Relaxed structures: P63/mmc Mg(0001) on R32 Ni3Se2(10-11)

15 cells of Mg(0001) on 7 of Ni3Se2(10-11), with [1-210] along [11-2-3]; the film is strained by −0.8% and −3.4% in the plane and +1.1% along its normal. The learned potential PET-MAD placed the film on the substrate, for up to three pairs of terminations. DFT then relaxed up to 6 Å on each side of the interface, with the rest of the substrate held and the rest of the film rigid, and the same atoms of each slab alone.

The interface (Mg75Ni63Se42), relaxed in r2SCAN+rVV10:
180
Lattice="4.0933 8.3793 0 -12.6181 4.1897 0 0 0 38.4" pbc="T T F"
Se -11.665 5.054 7.575
Se -7.475 5.054 7.575
Se -3.285 5.054 7.575
Se 0.904 5.054 7.575
Se -7.524 9.243 7.575
Se -3.334 9.243 7.575
Se 0.856 9.243 7.575
Ni -8.373 2.937 7.885
Ni -4.183 2.937 7.885
Ni 0.007 2.937 7.885
Ni -8.421 7.127 7.885
Ni -4.231 7.127 7.885
Ni -0.041 7.127 7.885
Ni -8.469 11.316 7.885
Ni -1.137 0.894 8.722
Ni -9.565 5.084 8.722
Ni -5.375 5.084 8.722
Ni -1.185 5.084 8.722
Ni -9.614 9.273 8.722
Ni -5.424 9.273 8.722
Ni -1.234 9.273 8.722
Se -5.397 3.002 9.84
Se -1.207 3.002 9.84
Ni -11.643 4.16 9.815
Ni -7.453 4.16 9.815
Ni -3.263 4.16 9.815
Ni 0.927 4.16 9.815
Se -9.635 7.192 9.84
Se -5.445 7.192 9.84
Se -1.255 7.192 9.84
Se 2.935 7.192 9.84
Ni -7.501 8.35 9.815
Ni -3.311 8.35 9.815
Ni 0.879 8.35 9.815
Se -5.493 11.381 9.84
Ni -8.472 3.101 11.893
Ni -4.282 3.101 11.893
Ni -0.092 3.101 11.893
Se -11.603 5.226 11.865
Se -7.413 5.226 11.865
Se -3.223 5.226 11.865
Se 0.967 5.226 11.865
Ni -8.521 7.29 11.893
Ni -4.331 7.29 11.893
Ni -0.141 7.29 11.893
Se -7.461 9.416 11.865
Se -3.271 9.416 11.865
Se 0.919 9.416 11.865
Ni -8.569 11.48 11.893
Ni -1.097 0.988 12.935
Ni -9.525 5.177 12.935
Ni -5.335 5.177 12.935
Ni -1.145 5.177 12.935
Ni -9.574 9.367 12.935
Ni -5.384 9.367 12.935
Ni -1.194 9.367 12.935
Ni -3.292 8.331 13.948
Se -5.337 3.086 14.011
Se -1.155 3.078 14.016
Ni -11.626 4.156 13.96
Ni -7.425 4.164 13.984
Ni -3.23 4.178 13.98
Ni 0.949 4.154 13.977
Se -9.589 7.251 14.017
Se -5.411 7.251 14.006
Se -1.203 7.256 14.011
Se 2.967 7.253 13.989
Ni -7.494 8.322 13.962
Ni 0.899 8.345 13.96
Se -5.454 11.455 14.007
Se -3.099 1.078 16.01
Se -11.564 5.242 16.032
Ni -4.294 7.303 16.049
Se -7.461 9.373 16.044
Se -3.22 9.457 15.971
Ni -8.526 11.483 16.016
Ni -8.419 3.104 16.063
Ni -0.049 3.134 16.103
Ni -4.19 3.172 16.064
Se -7.33 5.174 16.13
Se 0.995 5.23 16.067
Se -3.145 5.277 16.072
Ni -8.46 7.244 16.095
Ni -0.066 7.325 16.073
Ni -5.375 9.363 17.048
Ni -1.117 9.439 17.034
Ni -1.053 1.045 17.142
Ni -9.468 5.123 17.192
Ni -1.076 5.258 17.24
Ni -9.543 9.323 17.162
Ni -5.278 5.211 17.282
Se 3.015 7.248 18.087
Ni -3.236 8.431 18.057
Se -5.495 11.393 18.142
Se -5.154 3.055 18.214
Ni -11.64 4.135 18.157
Se -9.577 7.185 18.172
Se -5.314 7.358 18.245
Se -1.148 7.415 18.203
Ni 0.988 8.377 18.211
Se -1.107 3.095 18.274
Ni -7.373 3.894 18.297
Ni 1.011 4.162 18.27
Ni -3.148 4.273 18.252
Ni -7.508 8.315 18.325
Mg 1.379 6.161 20.004
Mg -7.835 10.618 20.03
Mg -1.14 0.63 20.148
Mg -7.685 5.514 20.212
Mg -4.624 5.509 20.161
Mg -1.684 5.657 20.166
Mg -10.705 5.097 20.346
Mg -2.991 2.965 20.468
Mg -0.184 8.647 20.512
Mg -6.089 2.803 20.624
Mg 0.249 3.386 20.628
Mg -9.329 8.08 20.582
Mg -6.28 8.199 20.64
Mg -3.225 8.324 20.616
Mg -4.795 10.932 20.575
Mg 2.963 7.047 22.728
Mg -9.296 5.998 22.909
Mg -6.215 6.246 22.914
Mg -0.112 6.756 22.877
Mg -6.595 11.569 22.939
Mg -2.788 1.193 23.001
Mg 0.235 1.474 22.966
Mg -4.514 3.758 23.019
Mg -1.468 4.016 23.016
Mg -3.167 6.503 22.954
Mg -7.599 3.524 23.103
Mg 1.627 4.317 23.101
Mg -7.913 8.802 23.11
Mg -4.829 9.088 23.08
Mg -1.769 9.343 23.057
Mg -1.182 0.505 25.584
Mg -5.956 2.739 25.584
Mg -2.887 3.018 25.584
Mg 0.183 3.298 25.584
Mg -10.731 4.974 25.584
Mg -7.661 5.253 25.584
Mg -4.592 5.532 25.584
Mg -1.522 5.812 25.584
Mg 1.547 6.091 25.584
Mg -9.366 7.767 25.584
Mg -6.297 8.046 25.584
Mg -3.227 8.325 25.584
Mg -0.158 8.605 25.584
Mg -8.002 10.56 25.584
Mg -4.932 10.839 25.584
Mg -2.808 1.241 28.203
Mg 0.261 1.52 28.203
Mg -7.582 3.476 28.203
Mg -4.513 3.755 28.203
Mg -1.444 4.034 28.203
Mg 1.626 4.314 28.203
Mg -9.287 5.989 28.203
Mg -6.218 6.269 28.203
Mg -3.149 6.548 28.203
Mg -0.079 6.827 28.203
Mg 2.99 7.107 28.203
Mg -7.923 8.783 28.203
Mg -4.854 9.062 28.203
Mg -1.784 9.341 28.203
Mg -6.559 11.576 28.203
Mg -1.181 0.504 30.844
Mg -5.955 2.739 30.844
Mg -2.886 3.018 30.844
Mg 0.184 3.297 30.844
Mg -10.73 4.973 30.844
Mg -7.66 5.253 30.844
Mg -4.591 5.532 30.844
Mg -1.521 5.811 30.844
Mg 1.548 6.09 30.844
Mg -9.365 7.766 30.844
Mg -6.296 8.046 30.844
Mg -3.226 8.325 30.844
Mg -0.157 8.604 30.844
Mg -8.001 10.559 30.844
Mg -4.931 10.839 30.844

The strained slab of P63/mmc Mg(0001) alone (Mg75), relaxed in r2SCAN+rVV10:
75
Lattice="4.0933 8.3793 0 -12.6181 4.1897 0 0 0 24" pbc="T T F"
Mg -5.959 2.686 6.747
Mg -2.89 2.966 6.748
Mg 0.18 3.244 6.741
Mg -10.734 4.921 6.747
Mg -7.665 5.2 6.746
Mg -4.594 5.478 6.747
Mg 1.544 6.039 6.748
Mg -9.37 7.713 6.748
Mg -6.3 7.993 6.748
Mg -3.231 8.273 6.743
Mg -0.162 8.552 6.746
Mg -8.005 10.504 6.747
Mg -4.935 10.785 6.748
Mg -1.186 0.449 6.75
Mg -1.525 5.758 6.75
Mg -2.822 1.19 9.386
Mg 0.247 1.471 9.386
Mg -7.596 3.426 9.386
Mg -4.526 3.706 9.386
Mg -1.457 3.986 9.389
Mg 1.611 4.263 9.383
Mg -9.301 5.939 9.388
Mg -6.231 6.218 9.386
Mg -3.163 6.5 9.386
Mg -0.092 6.778 9.387
Mg 2.978 7.056 9.387
Mg -7.935 8.733 9.389
Mg -4.867 9.013 9.387
Mg -1.798 9.292 9.386
Mg -6.572 11.526 9.385
Mg -1.186 0.451 11.998
Mg -5.961 2.685 11.998
Mg -2.891 2.965 11.998
Mg 0.178 3.244 11.998
Mg -10.735 4.92 11.998
Mg -7.666 5.199 11.998
Mg -4.596 5.478 11.998
Mg -1.527 5.758 11.998
Mg 1.542 6.037 11.998
Mg -9.371 7.713 11.998
Mg -6.301 7.992 11.998
Mg -3.232 8.272 11.998
Mg -0.162 8.551 11.998
Mg -8.006 10.506 11.998
Mg -4.937 10.786 11.998
Mg -2.813 1.188 14.618
Mg 0.257 1.467 14.618
Mg -7.587 3.422 14.618
Mg -4.518 3.701 14.618
Mg -1.448 3.981 14.618
Mg 1.621 4.26 14.618
Mg -9.292 5.936 14.618
Mg -6.223 6.215 14.618
Mg -3.153 6.494 14.618
Mg -0.084 6.774 14.618
Mg 2.986 7.053 14.618
Mg -7.928 8.729 14.618
Mg -4.858 9.008 14.618
Mg -1.789 9.287 14.618
Mg -6.563 11.522 14.618
Mg -1.185 0.45 17.259
Mg -5.96 2.685 17.259
Mg -2.89 2.964 17.259
Mg 0.179 3.244 17.259
Mg -10.734 4.92 17.259
Mg -7.665 5.199 17.259
Mg -4.595 5.478 17.259
Mg -1.526 5.757 17.259
Mg 1.543 6.037 17.259
Mg -9.37 7.713 17.259
Mg -6.3 7.992 17.259
Mg -3.231 8.271 17.259
Mg -0.162 8.55 17.259
Mg -8.005 10.506 17.259
Mg -4.936 10.785 17.259
